Relaxed point defects in ScBiS3 (Fddd)

Each is one defect in a periodic cell, named by the atoms that it adds and removes. Nearby atoms may have rearranged, and its site needn't be the most stable one. Unless it was free, the lattice is the bulk crystal's, which may come from another functional.

One Bi vacancy (Bi11S36Sc12), relaxed in r2SCAN+rVV10:
59
Lattice="-10.9817 0 0 5.4909 0 11.3472 -10.9817 12.0972 -11.3472" pbc="T T T"
S -13.547 11.945 -9.357
Sc -10.931 11.912 -9.343
S -11.2 10.023 -7.757
S -16.338 9.853 -7.653
Sc -13.69 10.079 -7.553
Bi -16.438 7.974 -5.765
S -8.164 7.827 -5.685
Bi -10.936 8.342 -5.651
S -13.816 11.924 -5.716
S -13.654 8.344 -5.647
Bi -16.37 11.983 -5.632
Sc -8.238 6.067 -3.78
Sc -13.663 10.181 -3.831
S -5.61 5.828 -3.747
S -10.809 6.274 -3.743
S -11.087 10.024 -3.677
S -16.306 10.187 -3.678
S -2.878 3.831 -1.978
S -8.123 4.202 -1.972
S -8.346 7.934 -1.965
Sc -10.993 8.114 -1.959
S -13.601 8.251 -1.983
S -13.88 11.989 -1.955
Sc -5.503 4.022 -1.884
Sc -16.499 12.085 -1.9
Bi -2.756 1.993 -0.068
Bi -8.252 6.072 -0.08
Bi -13.707 10.087 -0.085
Bi -8.26 2.019 0.042
S -5.51 2.282 0.047
S -5.51 5.808 0.024
Bi -2.752 6.069 0.031
S -11.001 6.304 -0.044
S -10.97 9.829 0.003
S -5.475 10.295 -0.011
S -11.008 1.677 0.127
Bi -8.225 10.06 0.089
S -8.312 0.175 1.944
Sc -5.484 4.07 1.928
S -2.875 4.192 1.944
S -13.614 7.901 1.937
Sc -10.988 8.022 1.879
S -8.395 8.177 1.947
S -8.136 3.901 1.968
Sc -8.089 2.094 3.72
S -11.119 6.149 3.686
S -5.567 2.214 3.773
S -5.367 5.906 3.751
Sc -2.755 6.05 3.78
S 0.516 1.288 4.332
S 2.021 0.345 5.432
S -8.289 3.763 5.707
Bi -5.506 4.113 5.7
S -2.795 4.292 5.679
Bi -0.037 3.828 5.821
S -5.781 1.774 7.584
Sc 2.55 1.965 7.561
S 0.004 2.135 7.761
S 2.838 0.114 9.383
